Relaxed structures: amorphous Ge20Te45Se35

A learned potential made each cell by melting and quenching, and DFT then relaxed it at 0 K.

A cell of the glass, with its volume free (20 Ge, 35 Se and 45 Te atoms), relaxed in r2SCAN+rVV10:
100
Lattice="14.8887 0 0 0 14.8887 0 0 0 14.8887" pbc="T T T"
Se 5.709 0.825 0.079
Te 2.586 13.618 0.106
Te 7.138 2.93 0.214
Se 6.718 10.283 0.233
Te 7.412 13.853 0.44
Se 13.077 9.752 0.528
Te 0.053 11.7 0.474
Te 2.416 10.326 0.987
Te 1.748 1.154 1.125
Te 9.703 1.373 1.126
Ge 1.412 7.938 1.201
Te 11.037 3.806 1.594
Se 3.614 7.111 1.853
Te 11.677 14.393 2.046
Se 9.966 10.933 2.066
Ge 9.432 7.108 2.165
Ge 7.72 10.207 2.409
Ge 13.113 8.939 2.719
Se 8.932 4.873 2.793
Te 3.961 4.03 2.938
Se 7.428 7.97 3.123
Se 0.18 7.622 3.201
Te 7.766 13.79 3.153
Te 3.518 1.226 3.28
Se 11.465 7.316 3.381
Te 13.382 1.859 3.515
Se 6.389 11.689 3.729
Te 2.19 12.433 3.832
Se 0.214 3.744 4.119
Te 7.036 2.059 4.265
Se 13.106 10.697 4.339
Ge 10.764 11.045 4.317
Te 3.448 9.983 4.751
Te 14.731 14.647 4.814
Te 5.941 4.582 4.925
Se 9.375 9.572 5.54
Ge 1.965 1.282 5.616
Se 10.563 12.979 5.708
Te 9.304 2.163 5.879
Te 3.276 13.72 6.019
Se 12.102 5.329 6.062
Ge 14.292 4.443 6.22
Te 4.558 7.439 6.212
Te 8.506 6.088 6.299
Te 1.457 9.469 6.614
Ge 9.132 11.462 6.927
Se 0.886 6.128 7.091
Se 6.965 12.447 7.257
Se 0.577 12.01 7.386
Se 3.702 3.937 7.546
Te 6.872 8.053 7.555
Te 12.412 9.076 7.672
Se 5.791 0.615 7.763
Se 14.635 2.863 8.004
Ge 8.046 1.529 8.074
Te 13.965 14.368 8.159
Ge 11.464 4.825 8.313
Ge 2.913 7.898 8.413
Se 11.189 2.539 8.542
Ge 1.567 4.353 8.553
Se 9.577 6.222 8.677
Ge 13.992 10.84 8.824
Ge 5.133 2.587 8.912
Se 7.292 3.572 9.094
Te 9.577 10.721 9.358
Te 4.605 9.772 9.487
Ge 7.898 12.71 9.465
Te 9.517 14.765 9.453
Te 1.179 0.525 9.699
Ge 12.927 7.917 9.924
Te 4.276 13.528 9.935
Se 12.995 5.551 10.033
Se 12.946 12.654 9.953
Te 0.273 9.189 10.531
Se 5.397 5.862 10.586
Se 1.426 5.073 10.829
Te 4.147 2.094 11.249
Ge 5.316 8.114 11.348
Se 6.389 12.924 11.284
Te 2.572 11.896 11.372
Ge 3.634 4.61 11.617
Se 11.432 8.437 11.748
Se 7.579 8.777 11.814
Te 12.183 2.59 11.856
Te 10.039 4.333 12.249
Te 12.435 10.734 12.249
Te 7.728 2.933 12.341
Te 1.197 14.22 12.25
Te 11.025 14.498 12.609
Te 10.019 11.882 13.033
Se 3.777 8.476 13.13
Te 0.533 7.047 13.765
Se 3.484 4.509 13.989
Ge 7.628 8.328 14.15
Te 13.528 3 14.346
Te 13.136 5.767 14.52
Ge 4.354 6.64 14.541
Te 13.071 14.354 14.508
Se 6.652 6.233 14.585
Se 9.859 7.775 14.788

A cell of the glass, with its volume free (20 Ge, 35 Se and 45 Te atoms), relaxed in r2SCAN+rVV10:
100
Lattice="14.998 0 0 0 14.998 0 0 0 14.998" pbc="T T T"
Te 2.045 13.929 0.013
Ge 7.681 10.12 0.125
Te 7.42 7.557 0.306
Se 10.085 9.943 0.252
Se 12.44 12.775 0.684
Te 3.564 1.539 0.771
Ge 14.35 11.35 0.945
Te 0.61 5.601 0.993
Te 4.824 7.436 1.08
Se 13.618 9.108 1.168
Te 12.97 4.558 1.265
Te 4.618 12.206 1.336
Te 7.77 3.958 1.396
Te 9.518 0.234 1.772
Te 13.946 1.15 1.937
Te 7.221 11.62 2.218
Se 11.586 6.306 2.418
Te 5.398 0.482 2.731
Ge 13.346 13.74 2.656
Te 5.392 4.689 2.898
Se 0.977 7.109 2.972
Se 0.039 12.12 3.082
Te 9.174 2.543 3.277
Te 9.18 8.643 3.663
Te 3.133 10.095 3.693
Te 3.795 12.905 3.872
Te 1.42 3.233 3.973
Te 10.624 10.914 4.083
Te 6.403 9.156 4.188
Te 2.56 5.616 4.497
Se 11.847 14.16 4.464
Te 5.423 2.485 4.604
Ge 11.463 5.424 4.654
Se 12.474 3.287 4.847
Se 9.157 5.187 5.274
Te 7.325 13.665 5.666
Ge 14.65 3.446 5.896
Te 1.767 9.219 5.92
Te 5.714 7.095 5.954
Se 12.336 7.211 5.972
Se 0.359 13.066 6.12
Ge 12.964 13.018 6.244
Te 12.381 10.506 6.263
Se 2.874 0.8 6.656
Se 9.932 1.527 6.763
Ge 9.517 3.806 7.213
Se 0.015 5.432 7.182
Te 8.772 11.737 7.152
Se 14.07 1.586 7.334
Te 7.613 0.617 7.499
Se 4.022 4.296 7.507
Ge 0.828 14.968 7.454
Se 3.982 12.364 7.553
Ge 3.361 10.05 7.778
Ge 11.327 6.708 8.076
Te 5.682 8.817 8.117
Se 9.125 7.641 8.225
Se 12.231 14.242 8.172
Se 11.466 4.374 8.415
Ge 3.462 2.188 8.544
Ge 1.924 4.872 8.484
Se 7.594 4.027 8.584
Te 7.516 12.134 9.543
Ge 2.741 12.511 9.589
Ge 8.164 6.057 9.729
Se 2.149 6.906 9.69
Se 12.691 7.703 9.717
Se 2 10.263 9.733
Se 0.991 14.162 9.705
Te 11.853 12.305 9.759
Se 4.976 1.008 9.861
Se 1.648 2.98 9.885
Te 9.616 0.995 10.566
Ge 9.605 13.336 10.629
Te 5.853 6.752 10.689
Te 13.676 1.032 11.004
Se 9.532 9.397 11.321
Se 9.708 5.554 11.495
Ge 11.043 7.524 11.451
Ge 3.176 0.4 11.576
Se 3.842 12.998 11.596
Te 0.658 6.182 11.678
Te 13.232 3.317 12.413
Se 12.894 10.734 12.67
Te 5.917 4.81 12.819
Se 9.894 12.947 13
Se 13.542 14.44 12.984
Te 8.839 1.72 13.088
Te 1.145 8.505 13.084
Ge 10.544 10.633 13.056
Te 6.242 11.173 13.24
Te 5.176 1.116 13.51
Se 12.18 6.937 13.473
Te 7.078 13.919 13.555
Te 0.677 2.921 13.716
Te 3.714 6.04 13.807
Ge 13.639 8.781 13.812
Se 0.959 11.606 14.232
Ge 14.98 0.52 14.592
Te 11.034 1.446 14.831

A cell of the glass, with its volume free (20 Ge, 35 Se and 45 Te atoms), relaxed in r2SCAN+rVV10:
100
Lattice="15.0691 0 0 0 15.0691 0 0 0 15.0691" pbc="T T T"
Ge 0.82 13.183 0.011
Ge 8.185 9.957 0.12
Te 0.422 0.605 0.773
Se 3.794 2.925 0.828
Se 10.425 10.261 0.822
Te 13.454 7.43 0.99
Ge 10.878 7.962 1.33
Se 2.554 12.228 1.403
Se 10.397 3.551 1.545
Te 4.251 14.144 1.499
Ge 8.055 3.028 1.593
Se 6.86 8.691 1.621
Te 11.557 1.31 1.777
Te 1.71 8.921 2.043
Se 7.473 0.878 2.488
Te 0.813 5.896 2.671
Te 7.06 5.001 2.983
Te 14.229 10.163 3.223
Te 3.616 5.708 3.303
Te 0.286 3.175 3.352
Ge 8.07 9.013 3.641
Te 3.9 8.523 3.742
Te 11.258 13.787 3.675
Te 10.247 7.573 3.799
Te 8.215 11.617 3.929
Te 5.432 11.547 4.221
Te 4.093 2.149 4.353
Te 11.634 11.127 4.528
Ge 6.687 1.728 4.593
Se 13.231 3.608 4.775
Te 8.199 3.759 5.186
Te 12.568 0.529 5.301
Se 6.681 8.033 5.313
Se 2.572 11.787 5.35
Ge 0.416 10.754 5.384
Te 3.853 4.447 5.791
Te 13.516 5.997 5.754
Se 6.995 14.916 6.06
Se 14.2 12.577 6.23
Ge 6.435 10.326 6.457
Se 2.136 0.083 6.742
Te 10.322 1.29 6.862
Se 0.9 9.008 6.933
Te 10.946 5.683 6.957
Te 9.714 9.905 7.272
Ge 2.638 10.6 7.44
Te 12.543 9.632 7.508
Se 0.841 3.075 7.706
Ge 0.663 13.558 7.762
Se 4.61 9.564 8.09
Ge 6.394 0.798 8.161
Se 4.732 2.519 8.238
Te 11.508 3.321 8.292
Te 14.924 5.355 8.379
Te 7.942 6.185 8.452
Ge 3.392 0.585 8.693
Te 9.309 12.774 8.663
Se 14.002 14.722 8.912
Se 1.902 12.09 9.176
Te 2.994 6.867 9.259
Se 12.768 7.842 9.313
Se 5.17 14.149 9.256
Se 8.185 1.771 9.36
Ge 0.084 1.64 9.525
Te 8.77 8.695 9.544
Se 2.075 0.808 10.606
Te 1.798 4.826 10.739
Te 8.89 14.744 10.729
Se 13.086 11.566 10.797
Te 5.241 6.944 10.851
Te 11.688 0.856 11.047
Te 8.168 5.162 11.001
Se 13.86 2.684 11.148
Te 9.447 11.49 11.089
Ge 13.301 9.219 11.177
Te 10.928 4.95 11.26
Te 4.579 10.95 11.606
Se 0.41 9.276 12.149
Se 4.46 3.157 12.296
Ge 7.1 11.079 12.355
Ge 14.682 11.482 12.612
Se 1.355 13.074 12.743
Se 11.612 8.904 12.84
Ge 3.992 7.238 13.132
Se 7.805 8.9 13.081
Te 10.699 2.199 13.208
Te 1.659 6.036 13.218
Ge 11.339 6.588 13.261
Se 0.883 1.733 13.636
Ge 3.273 1.78 13.88
Te 3.76 9.777 13.918
Te 4.579 14.587 13.905
Se 7.461 3.025 14.369
Ge 5.282 3.967 14.37
Se 13.16 5.521 14.376
Te 7.417 12.357 14.633
Se 10.49 0.167 14.83
Se 5.493 6.284 14.76
Se 9.603 6.593 14.92
Te 13.753 11.684 15.03

A cell of the glass, with its volume free (20 Ge, 35 Se and 45 Te atoms), relaxed in r2SCAN+rVV10:
100
Lattice="15.0248 0 0 0 15.0248 0 0 0 15.0248" pbc="T T T"
Ge 6.351 10.836 0.072
Se 4.384 12.181 0.235
Ge 5.993 13.967 0.191
Te 15.008 8.785 0.275
Te 13.607 1.135 0.546
Ge 14.5 6.26 0.497
Se 7.201 6.443 0.515
Te 10.302 3.868 0.612
Se 3.802 8.397 0.666
Se 4.53 3.327 0.939
Ge 6.704 4.189 1.1
Te 0.989 2.409 1.544
Se 12.386 6.088 1.601
Ge 5.829 7.857 1.807
Te 9.841 1.19 1.899
Se 7.176 9.79 2.029
Te 11.206 12.222 2.033
Se 6.006 0.399 2.079
Te 14.028 11.775 2.416
Te 0.694 5.629 2.726
Ge 0.425 8.27 2.809
Ge 12.287 1.071 2.857
Se 7.506 3.681 3.293
Se 9.299 7.248 3.43
Te 2.09 11.575 3.506
Se 2.556 9.005 3.552
Se 12.925 3.195 3.743
Te 7.433 14.038 3.69
Se 5.282 6.827 3.834
Se 2.279 14.619 4.039
Te 13.586 9.647 4.133
Ge 7.45 5.864 4.188
Te 5.571 12.178 4.384
Se 12.215 14.441 4.513
Ge 9.615 8.364 5.528
Se 10.174 10.705 5.544
Te 10.118 0.937 5.625
Te 1.129 1.574 5.612
Ge 3.889 13.78 5.559
Te 0.825 11.282 6.017
Te 11.886 2.988 6.086
Se 5.082 0.602 6.421
Te 11.658 7.037 6.571
Te 7.723 5.616 6.734
Se 7.601 8.348 6.678
Te 7.954 2.612 6.926
Te 3.292 7.447 7.008
Te 0.093 4.127 7.05
Ge 3.172 1.724 7.241
Se 4.196 3.865 7.379
Te 3.021 12.28 7.488
Ge 9.351 10.994 7.783
Ge 2.274 5.139 7.958
Te 13.327 11.034 7.998
Se 7.088 11.599 8.153
Ge 12.334 8.691 8.477
Se 10.356 13.082 8.491
Se 1.941 8.917 8.631
Te 12.921 1.176 8.906
Te 5.433 7.177 9.184
Te 9.399 3.253 9.328
Te 9.597 6.417 9.427
Ge 8.188 13.29 9.439
Se 6.813 0.228 9.65
Te 13.278 3.771 9.727
Te 2.665 1.6 9.84
Te 10.094 9.317 9.797
Se 13.692 7.432 9.968
Te 1.107 14.34 10.143
Se 1.92 5.453 10.29
Ge 3.073 7.546 10.27
Te 14.998 11.068 10.402
Te 7.09 3.604 10.794
Se 4.585 12.514 11.31
Te 13.534 0.069 11.381
Te 7.503 6.327 11.364
Ge 6.321 14.085 11.681
Te 13.354 9.203 11.82
Se 8.303 12.751 11.759
Te 11.327 3.561 12.004
Te 10.576 0.883 12.09
Ge 2.615 13.466 12.217
Se 2.752 8.729 12.28
Se 11.948 6.699 12.659
Se 4.758 5.693 12.881
Se 6.545 9.436 13.125
Te 1.349 11.366 13.121
Te 12.32 12.189 13.124
Se 5.872 0.547 13.43
Ge 4.661 7.994 13.5
Se 14.512 4.906 13.566
Te 1.44 3.209 13.952
Se 2.416 14.826 14.112
Te 14.845 13.454 14.245
Se 8.114 3.219 14.469
Te 10.953 14.629 14.694
Te 10.643 6.704 14.785
Ge 3.274 5.195 14.932
Te 10.95 10.533 14.877
Se 7.944 12.615 14.979

A cell of the glass, with its volume free (20 Ge, 35 Se and 45 Te atoms), relaxed in r2SCAN+rVV10:
100
Lattice="14.8696 0 0 0 14.8696 0 0 0 14.8696" pbc="T T T"
Te 12.663 0.696 0.082
Se 5.672 0.205 0.15
Se 8.368 2.979 0.215
Se 5.986 11.282 0.388
Se 9.852 10.847 0.581
Te 13.143 12.904 0.634
Te 1.618 0.44 0.691
Se 3.977 3.843 0.888
Te 13.991 7.7 0.968
Ge 3.95 1.481 1.209
Se 4.237 7.841 1.287
Ge 7.479 1.087 1.426
Ge 6.57 7.687 1.678
Se 9.261 14.353 1.671
Se 6.776 5.448 2.372
Te 14.757 2.851 2.455
Se 13.887 9.869 2.492
Te 10.655 7.491 2.737
Ge 9.378 9.758 2.67
Te 2.752 12.355 2.823
Te 10.171 3.493 3.004
Te 14.428 13.317 3.016
Se 7.147 9.309 3.307
Se 6.816 2.101 3.456
Ge 8.869 5.713 3.466
Te 13.859 5.189 3.646
Te 4.349 1.268 3.762
Ge 8.811 13.374 3.82
Se 6.48 12.92 3.857
Se 1.919 8.032 4.03
Te 12.299 0.008 4.198
Se 10.191 11.406 4.185
Te 1.224 1.666 4.596
Ge 14.787 9.183 4.631
Te 11.835 4.073 5.116
Se 2.47 4.63 5.357
Te 2.889 12.158 5.547
Se 12.841 8.236 5.638
Se 5.099 7.642 5.678
Se 8.676 6.037 5.84
Ge 2.82 6.911 5.943
Te 9.589 14.765 5.951
Te 0.314 11.311 6.125
Te 14.009 0.342 6.331
Te 6.424 12.484 6.354
Se 5.966 3.609 6.519
Ge 6.437 5.919 6.601
Te 6.972 0.197 7.113
Te 3.236 0.874 7.068
Ge 3.65 3.454 7.095
Te 11.809 11.898 7.134
Se 14.621 4.335 7.172
Se 9.056 9.052 7.255
Se 1.693 7.682 7.887
Te 11.168 6.298 8.312
Te 12.891 8.434 8.287
Te 9.512 11.277 8.508
Ge 1.164 5.49 8.697
Te 12.892 13.803 8.812
Ge 13.037 4.576 8.931
Se 6.859 6.138 8.942
Te 11.74 2.288 8.958
Se 9.38 3.227 9.13
Se 3.258 4.478 9.203
Ge 7.815 8.268 9.151
Se 6.128 9.998 9.165
Te 0.355 1.451 9.547
Te 0.019 11.12 9.458
Te 2.406 14.517 9.787
Te 8.898 14.209 10.22
Se 14.574 5.441 10.586
Se 1.795 9.83 10.747
Te 6.068 2.297 10.768
Ge 8.629 1.858 10.975
Se 9.078 8.277 11.206
Te 10.518 6.09 11.454
Ge 5.896 10.53 11.45
Te 12.831 11.756 11.483
Se 4.68 12.539 11.605
Te 12.199 8.968 11.815
Se 1.223 13.565 12.063
Te 13.916 1.162 12.198
Te 6.135 4.671 12.171
Se 8.092 11.084 12.192
Ge 2.538 11.652 12.183
Se 3.027 2.211 12.28
Te 10.668 13.738 12.362
Se 4.751 8.715 12.463
Te 2.268 6.103 12.936
Te 9.971 1.707 13.431
Ge 3.912 4.113 13.392
Te 14.534 8.831 13.376
Te 12.382 3.948 13.52
Ge 1.051 2.143 13.601
Te 10.657 5.919 14.331
Ge 7.885 10.183 14.374
Te 0.381 4.726 14.491
Se 7.744 7.802 14.483
Ge 4.393 9.657 14.649
Te 2.215 11.007 14.72

A cell of the glass, with its volume free (20 Ge, 35 Se and 45 Te atoms), relaxed in r2SCAN+rVV10:
100
Lattice="14.9189 0 0 0 14.9189 0 0 0 14.9189" pbc="T T T"
Se 7.414 0.526 0.283
Se 9.494 3.464 0.303
Se 8.908 12.469 0.298
Ge 7.179 2.885 0.473
Te 3.342 6.224 0.712
Te 7.157 9.079 0.69
Se 3.357 10.519 0.932
Se 14.747 7.265 1.029
Se 13.002 3.848 1.117
Se 10.875 7.127 1.257
Te 3.367 14.751 1.357
Se 11.658 0.408 1.51
Ge 12.185 12.996 1.558
Te 0.557 3.564 1.837
Ge 9.45 5.329 1.797
Ge 12.883 6.058 1.938
Te 14.242 10.216 1.898
Te 7.101 6.38 2.062
Ge 3.854 12.408 2.313
Te 10.277 11.54 2.566
Se 14.292 12.754 2.573
Ge 1.788 10.089 2.703
Te 3.653 4.486 2.794
Te 6.374 3.577 2.928
Se 6.148 12.086 2.856
Te 0.47 1.529 3.679
Se 10.145 4.034 3.683
Te 8.58 0.262 3.805
Se 2.141 8.073 3.943
Se 2.302 11.993 4.077
Se 13.414 6.287 4.261
Te 5.342 9.092 4.479
Ge 6.49 13.766 4.497
Te 8.081 9.1 4.799
Se 4.623 0.32 4.869
Te 11.667 10.127 4.906
Ge 11.589 5.111 5.223
Te 12.366 14.42 5.167
Te 5.732 6.706 5.924
Te 0.731 8.94 5.937
Te 0.78 2.748 6.093
Te 3.512 3.276 6.097
Te 9.9 0.099 6.207
Se 12.224 3.069 6.281
Te 8.025 3.664 6.279
Te 13.216 12.045 6.287
Se 10.605 6.63 6.791
Se 6.693 12.986 6.755
Ge 5.558 0.156 7.079
Te 3.412 5.911 7.152
Te 2.557 10.541 7.214
Se 8.224 9.523 7.334
Te 10.351 11.095 7.389
Ge 9.282 5.058 8.086
Te 13.597 6.328 8.107
Te 6.928 2.046 8.249
Te 0.377 13.63 8.391
Ge 12.597 3.945 8.477
Te 3.39 8.762 9.133
Te 13.877 9.486 9.129
Te 4.027 0.143 9.159
Se 11.542 14.668 9.167
Se 7.516 6.053 9.308
Se 0.8 5.887 9.543
Se 14.278 2.748 9.639
Te 4.506 12.336 9.615
Ge 13.74 0.426 9.74
Se 10.57 3.886 9.703
Te 8.755 11.628 9.956
Ge 1.01 8.197 10.145
Te 4.49 3.799 10.186
Se 10.626 8.296 10.212
Te 14.787 11.81 10.444
Te 7.85 14.493 10.815
Ge 8.528 7.446 10.946
Ge 10.39 14.339 11.269
Te 6.542 9.097 11.491
Se 8.021 2.145 11.673
Te 3.581 5.919 11.7
Se 10.672 11.977 11.66
Te 0.483 14.826 11.695
Ge 5.799 2.662 12.153
Te 3.528 12.007 12.161
Ge 11.319 7.449 12.329
Se 13.133 5.904 12.438
Se 11.228 1.197 12.609
Te 1.357 8.821 12.696
Se 4.243 0.962 12.762
Se 9.242 6.522 13.031
Se 5.789 7.901 13.548
Ge 14.132 7.697 13.64
Se 12.303 9.205 13.621
Te 1.969 4.794 13.671
Te 5.801 12.23 13.71
Se 5.928 4.246 13.921
Te 14.9 1.325 13.975
Te 9.035 10.311 13.967
Se 12.699 12.721 14.098
Ge 12.581 0.152 14.253
Ge 5.274 14.658 14.503
